Relaxed structures from a DFT study of SiH2N(C(CH3)(NCH3))(CH3) adsorbed on Cu(111)

They can include metastable forms and reference structures, such as a clean host or a free molecule. Learned potentials proposed many of the starting structures, and made any amorphous part.

A slab (C4Cu64H11N2Si), relaxed in rev-vdW-DF2 with the first 32 atoms held:
82
Lattice="10.2041 0 0 -5.102 8.837 0 0 0 25" pbc="T T F"
Cu 1.276 0.736 6
Cu 3.826 0.736 6
Cu 6.378 0.736 6
Cu 8.929 0.736 6
Cu 0 2.946 6
Cu 2.551 2.946 6
Cu 5.102 2.946 6
Cu 7.653 2.946 6
Cu -1.276 5.155 6
Cu 1.275 5.155 6
Cu 3.826 5.155 6
Cu 6.378 5.155 6
Cu -2.551 7.364 6
Cu 0 7.364 6
Cu 2.551 7.364 6
Cu 5.102 7.364 6
Cu 0 0 8.083
Cu 2.551 0 8.083
Cu 5.102 0 8.083
Cu 7.653 0 8.083
Cu -1.276 2.209 8.083
Cu 1.275 2.209 8.083
Cu 3.826 2.209 8.083
Cu 6.378 2.209 8.083
Cu -2.551 4.418 8.083
Cu 0 4.418 8.083
Cu 2.551 4.418 8.083
Cu 5.102 4.418 8.083
Cu -3.827 6.628 8.083
Cu -1.276 6.628 8.083
Cu 1.276 6.628 8.083
Cu 3.826 6.628 8.083
Cu -0.031 1.493 10.136
Cu 2.527 1.485 10.147
Cu 5.07 1.49 10.12
Cu 7.614 1.49 10.148
Cu -1.305 3.704 10.132
Cu 1.244 3.7 10.137
Cu -2.587 5.913 10.137
Cu 2.52 5.909 10.133
Cu 5.071 5.911 10.15
Cu -3.856 8.119 10.146
Cu 3.796 8.118 10.141
Cu 3.802 3.691 10.158
Cu 6.331 3.695 10.164
Cu -0.036 5.941 10.185
Cu -1.287 8.116 10.209
Cu 1.218 8.115 10.196
Cu 1.229 0.76 12.201
Cu 3.78 0.791 12.224
Cu 6.339 0.795 12.201
Cu 8.897 0.758 12.188
Cu -0.042 2.966 12.198
Cu 2.492 2.978 12.216
Cu 7.627 2.982 12.193
Cu -1.339 5.167 12.17
Cu 1.251 5.163 12.171
Cu 3.79 5.174 12.209
Cu 6.329 5.178 12.212
Cu -2.617 7.38 12.2
Cu 2.542 7.376 12.177
Cu 5.062 7.387 12.225
Cu 5.055 2.962 12.271
Cu -0.039 7.392 12.454
Si 4.915 1.396 14.258
N 0.243 7.27 14.499
H -1.12 5.694 14.651
H 0.57 5.163 14.777
N 6.347 0.477 14.921
H 5.137 2.715 14.948
H 3.765 0.761 14.988
H 8.447 0.816 15.065
H 7.428 2.264 15.067
C -0.135 5.971 15.057
C 1.155 7.973 15.144
C 7.495 1.231 15.432
H 3.149 7.591 15.813
C 2.119 7.364 16.128
H -0.222 6.004 16.156
H 2.017 6.276 16.171
H 7.507 1.253 16.535
H 1.986 7.78 17.139

A slab (C4Cu64H11N2Si), relaxed in rev-vdW-DF2 with the first 32 atoms held:
82
Lattice="10.2041 0 0 -5.102 8.837 0 0 0 25" pbc="T T F"
Cu 1.276 0.736 6
Cu 3.826 0.736 6
Cu 6.378 0.736 6
Cu 8.929 0.736 6
Cu 0 2.946 6
Cu 2.551 2.946 6
Cu 5.102 2.946 6
Cu 7.653 2.946 6
Cu -1.276 5.155 6
Cu 1.275 5.155 6
Cu 3.826 5.155 6
Cu 6.378 5.155 6
Cu -2.551 7.364 6
Cu 0 7.364 6
Cu 2.551 7.364 6
Cu 5.102 7.364 6
Cu 0 0 8.083
Cu 2.551 0 8.083
Cu 5.102 0 8.083
Cu 7.653 0 8.083
Cu -1.276 2.209 8.083
Cu 1.275 2.209 8.083
Cu 3.826 2.209 8.083
Cu 6.378 2.209 8.083
Cu -2.551 4.418 8.083
Cu 0 4.418 8.083
Cu 2.551 4.418 8.083
Cu 5.102 4.418 8.083
Cu -3.827 6.628 8.083
Cu -1.276 6.628 8.083
Cu 1.276 6.628 8.083
Cu 3.826 6.628 8.083
Cu 2.52 1.489 10.139
Cu 7.621 1.491 10.118
Cu -1.315 3.696 10.146
Cu 1.247 3.705 10.129
Cu -2.581 5.911 10.14
Cu -0.031 5.911 10.133
Cu 2.516 5.91 10.134
Cu 5.07 5.91 10.135
Cu -1.304 8.12 10.147
Cu 1.241 8.127 10.148
Cu -0.045 1.488 10.16
Cu 5.079 1.514 10.208
Cu 3.823 3.685 10.189
Cu 6.332 3.683 10.197
Cu -3.858 8.12 10.151
Cu 3.788 8.127 10.158
Cu 3.773 0.746 12.197
Cu 6.363 0.736 12.223
Cu 1.232 0.756 12.211
Cu -0.021 2.979 12.19
Cu 2.49 2.958 12.174
Cu 7.647 2.951 12.206
Cu -1.313 5.184 12.189
Cu 1.23 5.18 12.198
Cu 3.781 5.204 12.173
Cu 6.343 5.206 12.177
Cu -2.589 7.386 12.221
Cu -0.044 7.378 12.202
Cu 2.508 7.368 12.208
Cu 5.062 7.391 12.212
Cu 8.879 0.762 12.262
Cu 5.07 2.968 12.466
Si 7.456 1.431 14.255
N 5.115 3.296 14.511
H 3.062 2.937 14.666
H 3.473 4.662 14.763
H 8.698 0.941 14.949
N 7.385 3.12 14.937
H 6.321 0.745 14.962
H -0.73 3.141 15.082
C 3.804 3.647 15.061
H -1.456 4.755 15.061
C 6.185 3.728 15.151
C -1.586 3.729 15.441
H 6.873 5.647 15.796
C 6.154 4.88 16.122
H 3.785 3.575 16.162
H 5.167 5.347 16.164
H -1.561 3.741 16.543
H 6.449 4.566 17.136

A slab (C4Cu64H11N2Si), relaxed in rev-vdW-DF2 with the first 32 atoms held:
82
Lattice="10.2041 0 0 -5.102 8.837 0 0 0 25" pbc="T T F"
Cu 1.276 0.736 6
Cu 3.826 0.736 6
Cu 6.378 0.736 6
Cu 8.929 0.736 6
Cu 0 2.946 6
Cu 2.551 2.946 6
Cu 5.102 2.946 6
Cu 7.653 2.946 6
Cu -1.276 5.155 6
Cu 1.275 5.155 6
Cu 3.826 5.155 6
Cu 6.378 5.155 6
Cu -2.551 7.364 6
Cu 0 7.364 6
Cu 2.551 7.364 6
Cu 5.102 7.364 6
Cu 0 0 8.083
Cu 2.551 0 8.083
Cu 5.102 0 8.083
Cu 7.653 0 8.083
Cu -1.276 2.209 8.083
Cu 1.275 2.209 8.083
Cu 3.826 2.209 8.083
Cu 6.378 2.209 8.083
Cu -2.551 4.418 8.083
Cu 0 4.418 8.083
Cu 2.551 4.418 8.083
Cu 5.102 4.418 8.083
Cu -3.827 6.628 8.083
Cu -1.276 6.628 8.083
Cu 1.276 6.628 8.083
Cu 3.826 6.628 8.083
Cu -0.034 1.499 10.132
Cu 2.522 1.497 10.135
Cu -1.309 3.7 10.142
Cu 3.794 3.7 10.132
Cu -2.58 5.906 10.136
Cu -0.031 5.907 10.139
Cu 2.516 5.907 10.138
Cu 5.071 5.907 10.145
Cu -3.858 8.117 10.138
Cu 3.796 8.121 10.142
Cu 5.091 1.479 10.18
Cu 7.592 1.483 10.197
Cu 1.261 3.692 10.166
Cu 6.331 3.696 10.162
Cu -1.308 8.135 10.154
Cu 1.241 8.146 10.186
Cu 1.223 0.755 12.181
Cu 3.758 0.768 12.209
Cu 8.916 0.764 12.177
Cu -0.037 2.97 12.207
Cu 5.046 2.99 12.222
Cu 7.623 2.988 12.2
Cu -1.315 5.179 12.216
Cu 1.237 5.179 12.21
Cu 3.788 5.19 12.199
Cu 6.343 5.191 12.205
Cu -2.596 7.381 12.191
Cu -0.049 7.364 12.179
Cu 2.527 7.366 12.175
Cu 5.071 7.385 12.208
Cu 2.522 2.966 12.271
Cu 6.34 0.759 12.458
Si 3.966 2.294 14.259
N 6.307 0.444 14.513
H 8.36 0.806 14.658
H 2.851 7.917 14.76
N 4.039 0.606 14.945
H 2.712 2.777 14.938
H 5.09 2.986 14.977
C 7.62 0.095 15.057
H 1.95 0.574 15.086
H -2.417 7.8 15.058
C 5.241 -0.001 15.152
C -2.294 8.825 15.442
H -0.524 6.897 15.755
C 0.174 7.672 16.107
H 7.644 0.169 16.157
H 1.17 7.224 16.161
H -2.32 8.807 16.545
H -0.145 7.965 17.119

A slab (C4Cu64H11N2Si), relaxed in rev-vdW-DF2 with the first 32 atoms held:
82
Lattice="10.2041 0 0 -5.102 8.837 0 0 0 25" pbc="T T F"
Cu 1.276 0.736 6
Cu 3.826 0.736 6
Cu 6.378 0.736 6
Cu 8.929 0.736 6
Cu 0 2.946 6
Cu 2.551 2.946 6
Cu 5.102 2.946 6
Cu 7.653 2.946 6
Cu -1.276 5.155 6
Cu 1.275 5.155 6
Cu 3.826 5.155 6
Cu 6.378 5.155 6
Cu -2.551 7.364 6
Cu 0 7.364 6
Cu 2.551 7.364 6
Cu 5.102 7.364 6
Cu 0 0 8.083
Cu 2.551 0 8.083
Cu 5.102 0 8.083
Cu 7.653 0 8.083
Cu -1.276 2.209 8.083
Cu 1.275 2.209 8.083
Cu 3.826 2.209 8.083
Cu 6.378 2.209 8.083
Cu -2.551 4.418 8.083
Cu 0 4.418 8.083
Cu 2.551 4.418 8.083
Cu 5.102 4.418 8.083
Cu -3.827 6.628 8.083
Cu -1.276 6.628 8.083
Cu 1.276 6.628 8.083
Cu 3.826 6.628 8.083
Cu -0.032 1.491 10.12
Cu 2.512 1.491 10.148
Cu 5.072 1.494 10.136
Cu 7.629 1.485 10.147
Cu 3.797 3.704 10.132
Cu 6.346 3.7 10.137
Cu -2.582 5.909 10.133
Cu -0.031 5.911 10.15
Cu 2.515 5.913 10.137
Cu -1.306 8.118 10.141
Cu 1.246 8.119 10.146
Cu -1.3 3.691 10.158
Cu 1.229 3.695 10.164
Cu 5.066 5.942 10.185
Cu -3.884 8.115 10.197
Cu 3.815 8.116 10.209
Cu 1.238 0.796 12.201
Cu 3.796 0.759 12.187
Cu 6.331 0.76 12.201
Cu 8.882 0.791 12.224
Cu 2.526 2.983 12.193
Cu 5.06 2.966 12.197
Cu 7.594 2.978 12.216
Cu -1.311 5.175 12.208
Cu 1.228 5.178 12.213
Cu 3.764 5.168 12.171
Cu 6.354 5.163 12.171
Cu -2.56 7.376 12.177
Cu -0.039 7.387 12.225
Cu 2.486 7.38 12.2
Cu -0.048 2.963 12.271
Cu 5.065 7.394 12.455
Si -0.19 1.398 14.258
N 5.357 7.274 14.5
H 4.002 5.691 14.658
H 5.695 5.169 14.775
N 1.248 0.487 14.918
H 0.028 2.719 14.947
H 8.868 0.76 14.991
H 3.346 0.835 15.062
H 2.321 2.279 15.058
C 4.988 5.973 15.06
C -3.937 7.982 15.141
C 2.392 1.247 15.427
H -1.937 7.606 15.797
C -2.965 7.378 16.12
H 4.906 6.006 16.159
H -3.064 6.291 16.169
H 2.403 1.273 16.53
H -3.09 7.799 17.131

A slab (C4Cu64H11N2Si), relaxed in rev-vdW-DF2 with the first 32 atoms held:
82
Lattice="10.2041 0 0 -5.102 8.837 0 0 0 25" pbc="T T F"
Cu 1.276 0.736 6
Cu 3.826 0.736 6
Cu 6.378 0.736 6
Cu 8.929 0.736 6
Cu 0 2.946 6
Cu 2.551 2.946 6
Cu 5.102 2.946 6
Cu 7.653 2.946 6
Cu -1.276 5.155 6
Cu 1.275 5.155 6
Cu 3.826 5.155 6
Cu 6.378 5.155 6
Cu -2.551 7.364 6
Cu 0 7.364 6
Cu 2.551 7.364 6
Cu 5.102 7.364 6
Cu 0 0 8.083
Cu 2.551 0 8.083
Cu 5.102 0 8.083
Cu 7.653 0 8.083
Cu -1.276 2.209 8.083
Cu 1.275 2.209 8.083
Cu 3.826 2.209 8.083
Cu 6.378 2.209 8.083
Cu -2.551 4.418 8.083
Cu 0 4.418 8.083
Cu 2.551 4.418 8.083
Cu 5.102 4.418 8.083
Cu -3.827 6.628 8.083
Cu -1.276 6.628 8.083
Cu 1.276 6.628 8.083
Cu 3.826 6.628 8.083
Cu -0.024 1.485 10.147
Cu 2.519 1.49 10.12
Cu 5.063 1.49 10.148
Cu 7.622 1.493 10.136
Cu -1.307 3.7 10.137
Cu 6.348 3.704 10.132
Cu -0.031 5.909 10.133
Cu 2.52 5.911 10.15
Cu 5.066 5.913 10.137
Cu 1.246 8.118 10.141
Cu 3.797 8.119 10.146
Cu 1.251 3.691 10.158
Cu 3.78 3.695 10.163
Cu -2.587 5.941 10.184
Cu -3.838 8.115 10.209
Cu -1.333 8.115 10.197
Cu 1.228 0.791 12.223
Cu 3.788 0.796 12.202
Cu 6.347 0.758 12.187
Cu 8.882 0.76 12.2
Cu -0.059 2.978 12.216
Cu 5.076 2.983 12.193
Cu 7.611 2.966 12.197
Cu -1.299 5.162 12.171
Cu 1.24 5.174 12.208
Cu 3.779 5.178 12.212
Cu 6.314 5.167 12.17
Cu -0.008 7.376 12.176
Cu 2.512 7.387 12.225
Cu 5.037 7.38 12.2
Cu 2.503 2.963 12.27
Cu -2.589 7.393 12.454
Si 2.364 1.399 14.256
N -2.297 7.271 14.496
H 6.548 5.691 14.649
H -1.963 5.167 14.777
N 3.799 0.483 14.915
H 1.218 0.755 14.983
H 2.579 2.716 14.952
H 5.898 0.826 15.067
H 4.876 2.273 15.057
C -2.671 5.972 15.056
C -1.391 7.979 15.143
C 4.943 1.241 15.428
H 0.599 7.621 15.842
C -0.433 7.377 16.137
H -2.759 6.005 16.155
H -0.521 6.288 16.173
H 4.95 1.269 16.531
H -0.59 7.787 17.148
